Relaxed structures from a DFT study of Ta on Mo's site at the top of the slip by 1/2[11-1] on (112) in Mo (Im-3m)

They can include metastable forms and reference structures, such as a clean host or a free molecule. Learned potentials proposed many of the starting structures, and made any amorphous part.

A guest at one site (Mo101Ta), relaxed in r2SCAN with the slip held:
102
Lattice="0 -8.9119 0 8.1861 4.4559 0 0.6458 -2.228 22.0509" pbc="T T T"
Mo 0.909 -6.684 0.542
Mo 3.638 -6.685 0.543
Mo 0.909 -2.227 0.543
Mo 3.638 -2.228 0.543
Mo 6.368 -2.228 0.543
Mo 6.367 2.229 0.542
Mo 1.818 -4.456 1.827
Mo 4.548 -4.456 1.829
Mo 7.276 -4.456 1.828
Mo 1.82 0 1.83
Mo 4.55 0 1.828
Mo 7.276 0.001 1.827
Mo 2.729 -6.686 3.115
Mo 2.729 -2.226 3.115
Mo 5.456 -2.227 3.115
Mo 8.187 -2.229 3.115
Mo 5.456 2.227 3.115
Mo 8.187 2.229 3.114
Mo 0.909 -8.912 4.401
Mo 0.91 -4.456 4.398
Mo 3.636 -4.456 4.397
Mo 6.37 -4.457 4.402
Mo 3.637 0 4.408
Mo 6.368 0 4.403
Mo 1.819 -6.684 5.685
Mo 4.55 -6.682 5.688
Mo 1.819 -2.227 5.686
Mo 4.551 -2.23 5.687
Mo 7.274 -2.233 5.681
Mo 7.275 2.233 5.683
Mo 2.727 -4.456 6.945
Mo 5.44 -4.455 6.948
Mo 8.185 -4.456 6.97
Mo 2.737 -0.001 6.959
Mo 5.47 0 6.959
Mo 8.186 0 6.953
Mo 0.905 -6.677 8.24
Mo 3.642 -6.689 8.249
Mo 0.904 -2.236 8.242
Mo 3.642 -2.222 8.25
Mo 6.369 -2.238 8.245
Mo 6.368 2.238 8.246
Mo 1.811 -4.455 9.51
Mo 4.512 -4.456 9.523
Mo 7.187 -4.456 9.527
Mo 4.636 0.002 9.534
Mo 7.312 -0.001 9.534
Ta 1.828 -8.913 9.578
Mo 4.282 -6.692 11.035
Mo 4.28 -2.218 11.035
Mo 7.018 -2.221 11.038
Mo 7.016 2.22 11.037
Mo 1.554 -6.614 11.057
Mo 1.554 -2.299 11.06
Mo 2.458 -8.911 12.348
Mo 2.475 -4.456 12.324
Mo 5.194 -4.456 12.314
Mo 7.938 -4.456 12.309
Mo 5.192 0 12.325
Mo 7.904 0 12.339
Mo 0.643 -6.679 13.618
Mo 3.379 -6.682 13.617
Mo 6.102 -6.679 13.607
Mo 0.643 -2.233 13.618
Mo 3.379 -2.231 13.616
Mo 6.102 -2.233 13.607
Mo 1.557 -8.912 14.88
Mo 1.553 -4.456 14.886
Mo 4.284 -4.456 14.881
Mo 7.013 -4.455 14.876
Mo 4.288 0 14.883
Mo 7.009 0 14.885
Mo 2.465 -6.685 16.169
Mo 5.195 -6.683 16.168
Mo 2.464 -2.226 16.169
Mo 5.194 -2.229 16.168
Mo 7.922 -2.23 16.166
Mo 7.922 2.23 16.167
Mo 0.645 -8.912 17.455
Mo 3.374 -8.912 17.453
Mo 0.646 -4.456 17.455
Mo 3.375 -4.456 17.455
Mo 6.104 -4.456 17.453
Mo 6.102 0 17.454
Mo 1.555 -6.684 18.741
Mo 4.285 -6.682 18.741
Mo 7.013 -6.684 18.741
Mo 1.555 -2.228 18.741
Mo 4.284 -2.229 18.741
Mo 7.013 -2.228 18.742
Mo 2.465 -8.911 20.026
Mo 2.465 -4.456 20.026
Mo 5.194 -4.456 20.026
Mo 7.922 -4.456 20.025
Mo 5.193 0 20.026
Mo 7.921 -0.001 20.027
Mo 0.646 -6.684 21.31
Mo 3.374 -6.684 21.31
Mo 6.103 -6.684 21.309
Mo 0.647 -2.228 21.31
Mo 3.375 -2.228 21.31
Mo 6.103 -2.228 21.309

A guest at one site (Mo101Ta), relaxed in r2SCAN with the slip held:
102
Lattice="0 -8.9119 0 8.1861 4.4559 0 0.6458 -2.228 22.0509" pbc="T T T"
Mo 0.909 -6.684 0.544
Mo 3.64 -6.684 0.54
Mo 0.909 -2.228 0.541
Mo 3.64 -2.228 0.542
Mo 6.365 -2.228 0.541
Mo 6.367 2.228 0.542
Mo 1.82 -4.457 1.828
Mo 4.546 -4.457 1.828
Mo 7.277 -4.456 1.828
Mo 1.821 0.001 1.828
Mo 4.546 0.001 1.828
Mo 7.277 0 1.827
Mo 2.726 -6.684 3.12
Mo 2.728 -2.228 3.113
Mo 5.461 -2.228 3.114
Mo 8.183 -2.228 3.11
Mo 5.459 2.228 3.117
Mo 8.188 2.228 3.114
Mo 0.91 -8.915 4.399
Mo 0.91 -4.453 4.399
Mo 3.641 -4.452 4.4
Mo 6.363 -4.454 4.398
Mo 3.642 -0.004 4.4
Mo 6.364 -0.001 4.398
Mo 1.826 -6.684 5.669
Mo 4.548 -6.684 5.69
Mo 1.822 -2.228 5.683
Mo 4.54 -2.228 5.684
Mo 7.275 -2.229 5.693
Mo 7.275 2.228 5.688
Mo 8.183 -4.468 6.948
Mo 8.183 0.012 6.947
Mo 2.731 -4.46 6.963
Mo 5.459 -4.46 6.959
Mo 2.731 0.004 6.963
Mo 5.458 0.003 6.958
Mo 0.914 -2.229 8.247
Mo 3.652 -2.228 8.238
Mo 6.332 -2.228 8.244
Mo 6.378 2.228 8.248
Ta 0.894 -6.683 8.284
Mo 3.66 -6.684 8.261
Mo 4.555 -4.461 9.535
Mo 7.278 -4.467 9.539
Mo 4.553 0.006 9.534
Mo 7.275 0.01 9.539
Mo 1.815 -8.954 9.55
Mo 1.811 -4.413 9.55
Mo 4.294 -6.684 11.05
Mo 4.266 -2.228 11.029
Mo 7.027 -2.229 11.028
Mo 6.997 2.229 11.048
Mo 1.575 -6.684 11.06
Mo 1.545 -2.227 11.054
Mo 2.466 -8.91 12.333
Mo 2.467 -4.457 12.333
Mo 5.193 -4.452 12.32
Mo 7.92 -4.452 12.321
Mo 5.194 -0.004 12.319
Mo 7.921 -0.004 12.32
Mo 0.646 -6.684 13.612
Mo 3.379 -6.684 13.614
Mo 6.105 -6.684 13.613
Mo 0.644 -2.228 13.614
Mo 3.372 -2.228 13.609
Mo 6.101 -2.228 13.603
Mo 1.555 -8.911 14.882
Mo 1.555 -4.457 14.881
Mo 4.286 -4.455 14.882
Mo 7.012 -4.455 14.88
Mo 4.285 0 14.881
Mo 7.011 -0.001 14.88
Mo 2.465 -6.684 16.167
Mo 5.194 -6.684 16.168
Mo 2.465 -2.228 16.167
Mo 5.193 -2.228 16.165
Mo 7.922 -2.228 16.164
Mo 7.923 2.228 16.166
Mo 0.645 -8.912 17.454
Mo 3.375 -8.913 17.454
Mo 0.646 -4.456 17.454
Mo 3.374 -4.455 17.452
Mo 6.104 -4.455 17.453
Mo 6.104 -0.001 17.453
Mo 1.556 -6.684 18.739
Mo 4.285 -6.684 18.739
Mo 7.012 -6.684 18.74
Mo 1.555 -2.228 18.739
Mo 4.285 -2.228 18.74
Mo 7.012 -2.228 18.741
Mo 2.465 -8.912 20.024
Mo 2.465 -4.456 20.025
Mo 5.193 -4.456 20.025
Mo 7.923 -4.456 20.025
Mo 5.193 0 20.025
Mo 7.922 0 20.024
Mo 0.646 -6.684 21.309
Mo 3.373 -6.684 21.309
Mo 6.104 -6.683 21.308
Mo 0.645 -2.228 21.309
Mo 3.374 -2.228 21.308
Mo 6.104 -2.228 21.307

A guest at one site (Mo101Ta), relaxed in r2SCAN with the slip held:
102
Lattice="0 -8.9119 0 8.1861 4.4559 0 0.6458 -2.228 22.0509" pbc="T T T"
Mo 0.91 -6.684 0.541
Mo 3.639 -6.684 0.542
Mo 0.91 -2.228 0.541
Mo 3.639 -2.227 0.542
Mo 6.366 -2.228 0.541
Mo 6.366 2.228 0.54
Mo 1.82 -4.456 1.828
Mo 4.548 -4.456 1.827
Mo 7.277 -4.456 1.826
Mo 1.817 0 1.824
Mo 4.547 0 1.83
Mo 7.278 0 1.829
Mo 2.729 -6.681 3.113
Mo 2.729 -2.231 3.113
Mo 5.46 -2.231 3.115
Mo 8.184 -2.229 3.111
Mo 5.46 2.23 3.114
Mo 8.184 2.229 3.111
Mo 0.905 -8.912 4.401
Mo 0.908 -4.456 4.406
Mo 3.641 -4.456 4.401
Mo 6.364 -4.456 4.397
Mo 3.642 0 4.383
Mo 6.369 0 4.401
Mo 1.814 -6.666 5.677
Mo 4.552 -6.681 5.692
Mo 1.814 -2.246 5.678
Mo 4.552 -2.231 5.691
Mo 7.277 -2.226 5.688
Mo 7.277 2.226 5.688
Mo 2.729 -4.456 6.966
Mo 5.463 -4.456 6.958
Mo 8.167 -4.456 6.959
Ta 2.729 0 6.968
Mo 5.478 0 6.964
Mo 8.179 0 6.963
Mo 0.904 -6.683 8.257
Mo 3.643 -6.665 8.264
Mo 0.904 -2.23 8.257
Mo 3.643 -2.247 8.266
Mo 6.368 -2.228 8.255
Mo 6.367 2.228 8.255
Mo 1.801 -4.457 9.539
Mo 4.569 -4.455 9.531
Mo 7.273 -4.455 9.535
Mo 4.545 0.001 9.539
Mo 7.289 0 9.543
Mo 1.81 -8.913 9.565
Mo 1.561 -6.669 11.048
Mo 4.28 -6.69 11.046
Mo 1.561 -2.244 11.047
Mo 4.28 -2.222 11.046
Mo 7.011 -2.229 11.041
Mo 7.012 2.23 11.041
Mo 2.463 -8.912 12.33
Mo 2.467 -4.456 12.328
Mo 5.19 -4.456 12.317
Mo 7.925 -4.456 12.316
Mo 5.198 0 12.321
Mo 7.919 0 12.324
Mo 0.644 -6.683 13.61
Mo 3.376 -6.685 13.612
Mo 6.103 -6.683 13.608
Mo 0.645 -2.228 13.61
Mo 3.376 -2.227 13.612
Mo 6.103 -2.229 13.608
Mo 1.555 -8.912 14.879
Mo 1.555 -4.456 14.881
Mo 4.285 -4.456 14.88
Mo 7.012 -4.456 14.877
Mo 4.285 0 14.88
Mo 7.013 0 14.88
Mo 2.465 -6.684 16.166
Mo 5.194 -6.683 16.165
Mo 2.465 -2.228 16.165
Mo 5.194 -2.228 16.166
Mo 7.923 -2.228 16.165
Mo 7.922 2.228 16.165
Mo 0.645 -8.912 17.452
Mo 3.375 -8.912 17.452
Mo 0.645 -4.456 17.453
Mo 3.374 -4.456 17.452
Mo 6.104 -4.456 17.452
Mo 6.103 0 17.452
Mo 1.555 -6.684 18.739
Mo 4.285 -6.684 18.739
Mo 7.012 -6.684 18.739
Mo 1.555 -2.228 18.739
Mo 4.284 -2.228 18.738
Mo 7.012 -2.228 18.739
Mo 2.465 -8.912 20.024
Mo 2.465 -4.456 20.024
Mo 5.193 -4.455 20.024
Mo 7.923 -4.456 20.023
Mo 5.193 0 20.024
Mo 7.923 0 20.023
Mo 0.646 -6.684 21.308
Mo 3.374 -6.684 21.308
Mo 6.104 -6.684 21.307
Mo 0.645 -2.228 21.307
Mo 3.374 -2.228 21.309
Mo 6.104 -2.228 21.306

A guest at one site (Mo101Ta), relaxed in r2SCAN with the slip held:
102
Lattice="0 -8.9119 0 8.1861 4.4559 0 0.6458 -2.228 22.0509" pbc="T T T"
Ta 0.91 -6.684 0.544
Mo 3.659 -6.684 0.546
Mo 0.91 -2.228 0.544
Mo 3.643 -2.228 0.542
Mo 6.346 -2.228 0.543
Mo 6.362 2.228 0.548
Mo 4.547 -4.455 1.836
Mo 7.272 -4.457 1.834
Mo 1.824 -4.438 1.843
Mo 1.824 -0.018 1.843
Mo 4.547 -0.001 1.836
Mo 7.272 0.001 1.834
Mo 2.732 -6.684 3.125
Mo 2.731 -2.228 3.121
Mo 5.455 -2.228 3.125
Mo 8.182 -2.228 3.141
Mo 5.461 2.228 3.127
Mo 8.183 2.228 3.125
Mo 0.91 -8.915 4.414
Mo 0.91 -4.453 4.414
Mo 3.641 -4.457 4.415
Mo 6.364 -4.458 4.413
Mo 3.641 0.001 4.415
Mo 6.365 0.003 4.413
Mo 1.821 -6.684 5.701
Mo 4.547 -6.684 5.7
Mo 1.819 -2.228 5.697
Mo 4.547 -2.228 5.697
Mo 7.276 -2.228 5.696
Mo 7.276 2.228 5.699
Mo 2.728 -4.456 6.969
Mo 5.458 -4.456 6.969
Mo 8.186 -4.456 6.968
Mo 2.728 0 6.969
Mo 5.458 0 6.969
Mo 8.185 0 6.968
Mo 0.909 -6.684 8.255
Mo 3.639 -6.684 8.257
Mo 0.909 -2.228 8.256
Mo 3.639 -2.228 8.257
Mo 6.367 -2.228 8.258
Mo 6.366 2.228 8.256
Mo 1.819 -8.911 9.535
Mo 1.819 -4.456 9.536
Mo 4.548 -4.457 9.536
Mo 7.277 -4.456 9.536
Mo 4.548 0.001 9.536
Mo 7.277 -0.001 9.536
Mo 1.556 -6.684 11.037
Mo 4.283 -6.684 11.039
Mo 1.556 -2.228 11.037
Mo 4.284 -2.228 11.038
Mo 7.012 -2.228 11.039
Mo 7.013 2.228 11.037
Mo 2.464 -8.912 12.316
Mo 2.465 -4.456 12.316
Mo 5.193 -4.456 12.316
Mo 7.923 -4.456 12.317
Mo 5.194 0 12.317
Mo 7.923 0 12.316
Mo 0.646 -6.684 13.604
Mo 3.374 -6.684 13.604
Mo 6.103 -6.684 13.603
Mo 0.646 -2.228 13.604
Mo 3.374 -2.227 13.604
Mo 6.104 -2.228 13.604
Mo 1.555 -8.912 14.874
Mo 1.555 -4.456 14.874
Mo 4.285 -4.456 14.873
Mo 7.012 -4.456 14.873
Mo 4.285 0 14.873
Mo 7.012 0 14.874
Mo 2.465 -6.684 16.16
Mo 5.193 -6.683 16.159
Mo 2.465 -2.228 16.16
Mo 5.193 -2.228 16.159
Mo 7.923 -2.228 16.159
Mo 7.923 2.228 16.159
Mo 0.644 -8.912 17.443
Mo 3.374 -8.912 17.449
Mo 0.646 -4.456 17.448
Mo 3.375 -4.456 17.446
Mo 6.103 -4.456 17.445
Mo 6.104 0 17.448
Mo 1.556 -6.681 18.732
Mo 4.286 -6.681 18.733
Mo 7.01 -6.683 18.731
Mo 1.555 -2.231 18.732
Mo 4.286 -2.231 18.734
Mo 7.011 -2.229 18.731
Mo 2.469 -8.912 20.002
Mo 2.467 -4.456 20.02
Mo 5.191 -4.456 20.018
Mo 7.919 -4.456 20.02
Mo 5.196 0 20.02
Mo 7.92 0 20.024
Mo 0.64 -6.666 21.298
Mo 3.379 -6.682 21.307
Mo 6.104 -6.685 21.306
Mo 0.64 -2.246 21.298
Mo 3.379 -2.23 21.307
Mo 6.104 -2.228 21.306

A guest at one site (Mo101Ta), relaxed in r2SCAN with the slip held:
102
Lattice="0 -8.9119 0 8.1861 4.4559 0 0.6458 -2.228 22.0509" pbc="T T T"
Mo 3.637 -6.684 0.549
Mo 3.638 -2.227 0.549
Mo 6.362 -2.23 0.547
Mo 6.362 2.23 0.548
Mo 0.915 -6.702 0.556
Mo 0.915 -2.21 0.556
Mo 1.822 -4.456 1.837
Mo 4.551 -4.456 1.839
Mo 7.274 -4.456 1.837
Mo 1.821 0 1.833
Mo 4.546 0 1.837
Mo 7.273 0 1.853
Mo 2.731 -6.683 3.127
Mo 2.731 -2.229 3.127
Mo 5.455 -2.23 3.125
Mo 8.186 -2.231 3.126
Mo 5.455 2.23 3.125
Mo 8.186 2.231 3.126
Mo 0.909 -8.912 4.41
Mo 0.911 -4.456 4.415
Mo 3.638 -4.456 4.413
Mo 6.367 -4.456 4.412
Mo 3.637 0 4.41
Mo 6.367 0 4.41
Mo 1.819 -6.684 5.698
Mo 4.548 -6.684 5.698
Mo 1.819 -2.228 5.698
Mo 4.549 -2.228 5.698
Mo 7.276 -2.227 5.697
Mo 7.276 2.227 5.697
Mo 2.729 -4.456 6.968
Mo 5.457 -4.456 6.967
Mo 8.186 -4.456 6.967
Mo 2.729 0 6.968
Mo 5.457 0 6.969
Mo 8.186 0 6.967
Mo 0.909 -6.684 8.255
Mo 3.638 -6.684 8.256
Mo 0.91 -2.228 8.255
Mo 3.639 -2.228 8.256
Mo 6.367 -2.228 8.256
Mo 6.367 2.228 8.256
Mo 1.818 -8.912 9.534
Mo 1.819 -4.455 9.534
Mo 4.549 -4.456 9.534
Mo 7.276 -4.456 9.534
Mo 4.548 0 9.535
Mo 7.276 0 9.535
Mo 1.555 -6.684 11.035
Mo 4.284 -6.684 11.035
Mo 1.556 -2.228 11.036
Mo 4.283 -2.228 11.036
Mo 7.013 -2.228 11.036
Mo 7.014 2.228 11.036
Mo 2.465 -8.911 12.315
Mo 2.465 -4.456 12.315
Mo 5.193 -4.456 12.314
Mo 7.922 -4.456 12.316
Mo 5.194 0 12.314
Mo 7.923 0 12.315
Mo 0.646 -6.684 13.603
Mo 3.375 -6.684 13.602
Mo 6.103 -6.684 13.603
Mo 0.646 -2.228 13.603
Mo 3.375 -2.228 13.603
Mo 6.103 -2.228 13.602
Mo 1.556 -8.911 14.873
Mo 1.556 -4.456 14.873
Mo 4.283 -4.456 14.872
Mo 7.013 -4.456 14.872
Mo 4.283 0 14.872
Mo 7.013 0 14.873
Mo 2.465 -6.684 16.16
Mo 5.195 -6.684 16.16
Mo 2.465 -2.228 16.158
Mo 5.194 -2.228 16.157
Mo 7.921 -2.228 16.155
Mo 7.923 2.228 16.16
Mo 0.646 -8.915 17.444
Mo 3.376 -8.914 17.446
Mo 0.646 -4.453 17.444
Mo 3.377 -4.454 17.446
Mo 6.101 -4.455 17.443
Mo 6.101 -0.001 17.443
Mo 1.559 -6.684 18.717
Mo 4.286 -6.684 18.733
Mo 7.011 -6.684 18.738
Mo 1.558 -2.228 18.733
Mo 4.281 -2.228 18.731
Mo 7.01 -2.228 18.733
Mo 2.47 -8.914 20.023
Mo 2.47 -4.454 20.023
Mo 5.194 -4.457 20.021
Mo 7.916 -4.474 20.014
Mo 5.195 0 20.021
Mo 7.917 0.018 20.014
Ta 0.646 -6.684 21.311
Mo 3.395 -6.684 21.312
Mo 6.098 -6.684 21.314
Mo 0.646 -2.228 21.311
Mo 3.38 -2.228 21.308
Mo 6.083 -2.228 21.31
